Relaxed point defects in La3InS6 (P21212)

Each is one defect in a periodic cell, named by the atoms that it adds and removes. Nearby atoms may have rearranged, and its site needn't be the most stable one. Unless it was free, the lattice is the bulk crystal's, which may come from another functional.

In in place of one La atom (In13La35S72, charge -2), loosely relaxed in r2SCAN:
120
Lattice="0 0 12.2702 14.0137 0 0 0 17.0011 0" pbc="T T T"
In 7.03 8.529 0.345
La 0.512 3.747 1.018
S 9.499 3.698 1.045
S 5.421 4.141 1.048
La 11.347 6.088 1.023
S 0.261 6.74 1.018
La 3.46 6.714 1.003
S 8.505 6.684 1.037
S 13.599 10.172 1.019
La 10.552 10.372 1.004
In 2.708 10.933 1.017
S 8.618 12.875 1.048
La 13.64 13.173 1.025
S 9.629 16.715 1.048
S 4.413 0.315 1.053
S 12.602 1.473 1.072
S 5.58 10.336 1.05
S 4.612 13.425 1.065
S 1.452 15.537 1.089
In 7.018 16.996 1.051
S 2.495 4.795 3.044
S 5.576 7.002 3.029
S 12.544 15.162 3.045
S 7.298 1.739 3.091
S 1.498 1.829 3.067
La 10.51 1.867 3.093
La 4.341 2.423 3.1
S 12.42 4.347 3.073
La 7.514 4.759 3.082
S 11.399 8.183 3.085
In 0.009 8.513 3.055
S 2.58 8.67 3.148
S 8.476 10.003 3.054
La 6.489 12.246 3.072
S 11.545 12.198 3.074
La 9.71 14.571 3.096
La 3.513 15.117 3.115
S 6.764 15.29 3.109
S 1.565 12.763 3.185
In 0.003 16.995 3.697
In 7.006 8.507 4.409
La 2.669 10.914 5.024
In 7.019 -0.001 5.137
S 4.411 0.291 5.146
S 9.492 3.69 5.136
La 0.518 3.757 5.106
S 5.435 4.132 5.14
La 11.328 6.082 5.117
La 3.472 6.642 5.098
S 0.232 6.742 5.125
S 8.483 6.676 5.13
S 13.726 10.223 5.119
S 5.527 10.321 5.134
La 10.545 10.377 5.102
S 8.599 12.871 5.131
La 13.527 13.276 5.128
S 9.63 16.722 5.142
S 12.595 1.483 5.155
S 4.541 13.309 5.152
S 1.413 15.588 5.237
S 12.419 4.333 7.149
S 5.574 7.007 7.124
S 8.453 10.001 7.13
S 7.299 1.728 7.184
S 1.5 1.867 7.154
La 10.519 1.867 7.19
La 4.339 2.416 7.178
S 2.492 4.806 7.157
La 7.52 4.754 7.182
S 11.399 8.21 7.153
In 0.007 8.496 7.155
S 2.599 8.8 7.153
La 6.504 12.243 7.185
S 11.526 12.201 7.157
S 1.62 12.617 7.165
La 9.679 14.573 7.182
La 3.509 15.112 7.206
S 12.497 15.197 7.159
S 6.741 15.28 7.188
In 0.027 0.005 7.745
In 7.011 8.505 8.524
In 7.02 0.001 9.236
S 4.41 0.296 9.229
S 12.601 1.469 9.247
S 9.496 3.691 9.237
La 0.505 3.753 9.202
S 5.427 4.131 9.217
La 11.338 6.077 9.179
La 3.48 6.646 9.193
S 0.236 6.74 9.179
S 8.493 6.673 9.217
S 13.726 10.223 9.193
S 5.527 10.324 9.221
La 10.545 10.373 9.193
S 8.597 12.876 9.232
S 4.542 13.305 9.234
La 13.526 13.277 9.199
S 1.424 15.567 9.241
S 9.631 16.716 9.23
La 2.668 10.91 9.289
S 1.564 12.752 11.143
S 12.414 4.349 11.244
S 2.494 4.793 11.246
S 5.582 7.018 11.22
S 11.399 8.174 11.224
S 2.579 8.668 11.161
S 8.476 10 11.182
S 11.548 12.195 11.231
S 7.299 1.737 11.277
S 1.5 1.829 11.25
La 10.52 1.865 11.278
La 4.344 2.424 11.274
La 7.504 4.764 11.273
In 0.008 8.507 11.256
La 6.487 12.239 11.305
La 9.708 14.567 11.279
La 3.521 15.109 11.298
S 12.535 15.15 11.283
S 6.764 15.289 11.267
In 0.017 16.984 11.874

In in place of one La atom (In13La35S72, charge -1, atomic moments summing to 0.7 μB), loosely relaxed in r2SCAN:
120
Lattice="0 0 12.2702 14.0137 0 0 0 17.0011 0" pbc="T T T"
In 6.977 8.538 0.38
In 7.019 0.003 1.048
La 0.513 3.751 1.021
S 5.422 4.145 1.045
La 11.336 6.09 1.018
S 0.258 6.75 1.018
La 3.468 6.696 1.004
S 8.487 6.697 1.038
S 13.715 10.205 1.019
S 5.457 10.345 1.038
La 10.539 10.374 1.002
In 2.63 10.932 1.012
S 8.602 12.868 1.046
La 13.597 13.21 1.022
S 9.628 16.713 1.047
S 4.412 0.308 1.051
S 12.596 1.479 1.075
S 9.495 3.704 1.05
S 4.56 13.364 1.059
S 1.448 15.533 1.089
S 5.571 7.01 3.031
S 8.443 9.998 3.023
S 7.297 1.738 3.092
S 1.498 1.829 3.074
La 10.509 1.871 3.099
La 4.34 2.427 3.094
S 12.421 4.356 3.071
S 2.492 4.807 3.054
La 7.514 4.763 3.087
S 11.406 8.203 3.07
In 0.013 8.512 3.051
S 2.587 8.761 3.065
La 6.475 12.245 3.07
S 11.545 12.193 3.062
S 1.617 12.66 3.067
La 9.701 14.57 3.092
La 3.533 15.125 3.101
S 12.543 15.156 3.06
S 6.755 15.283 3.097
In 0.011 16.989 3.711
In 7.008 8.504 4.427
La 2.689 10.909 5.049
In 7.016 0.001 5.135
S 4.407 0.294 5.141
La 0.513 3.75 5.111
S 9.499 3.699 5.14
S 5.425 4.139 5.137
La 11.342 6.088 5.112
La 3.48 6.65 5.093
S 8.496 6.684 5.13
S 0.264 6.764 5.113
S 13.738 10.229 5.108
S 5.53 10.322 5.138
La 10.53 10.379 5.093
S 8.597 12.864 5.127
La 13.537 13.246 5.113
S 4.541 13.306 5.146
S 9.627 16.716 5.141
S 12.596 1.476 5.163
S 1.436 15.523 5.184
S 5.573 7.008 7.123
S 8.451 9.995 7.126
S 7.297 1.729 7.183
S 1.498 1.833 7.165
La 10.516 1.873 7.193
La 4.34 2.416 7.181
S 12.427 4.353 7.156
S 2.494 4.804 7.151
La 7.517 4.757 7.178
S 11.408 8.216 7.152
In 0.01 8.506 7.154
S 2.606 8.794 7.153
La 6.508 12.247 7.181
S 11.536 12.193 7.154
S 1.618 12.617 7.161
La 9.689 14.571 7.177
La 3.52 15.113 7.199
S 12.532 15.163 7.164
S 6.746 15.277 7.184
In 0.02 16.988 7.803
In 7.009 8.5 8.532
In 7.016 0.002 9.233
S 4.405 0.296 9.231
S 9.498 3.699 9.233
La 0.51 3.751 9.203
S 5.423 4.139 9.221
La 11.345 6.087 9.192
La 3.484 6.65 9.193
S 8.5 6.678 9.216
S 0.264 6.764 9.19
S 13.738 10.229 9.2
S 5.529 10.324 9.216
La 10.525 10.374 9.194
S 8.599 12.87 9.228
La 13.54 13.244 9.207
S 4.539 13.307 9.233
S 9.627 16.71 9.227
S 12.597 1.473 9.257
La 2.687 10.908 9.26
S 1.442 15.516 9.264
S 12.421 4.357 11.246
S 2.493 4.806 11.241
S 5.572 7.021 11.214
S 11.409 8.203 11.237
S 2.586 8.759 11.239
S 8.444 9.995 11.215
S 11.546 12.192 11.235
S 7.296 1.738 11.274
S 1.498 1.829 11.251
La 10.511 1.873 11.281
La 4.341 2.428 11.276
La 7.507 4.771 11.273
In 0.012 8.51 11.258
La 6.477 12.241 11.291
S 1.624 12.656 11.256
La 9.7 14.568 11.278
La 3.535 15.122 11.302
S 12.541 15.152 11.262
S 6.753 15.283 11.271
In 0.012 16.99 11.896
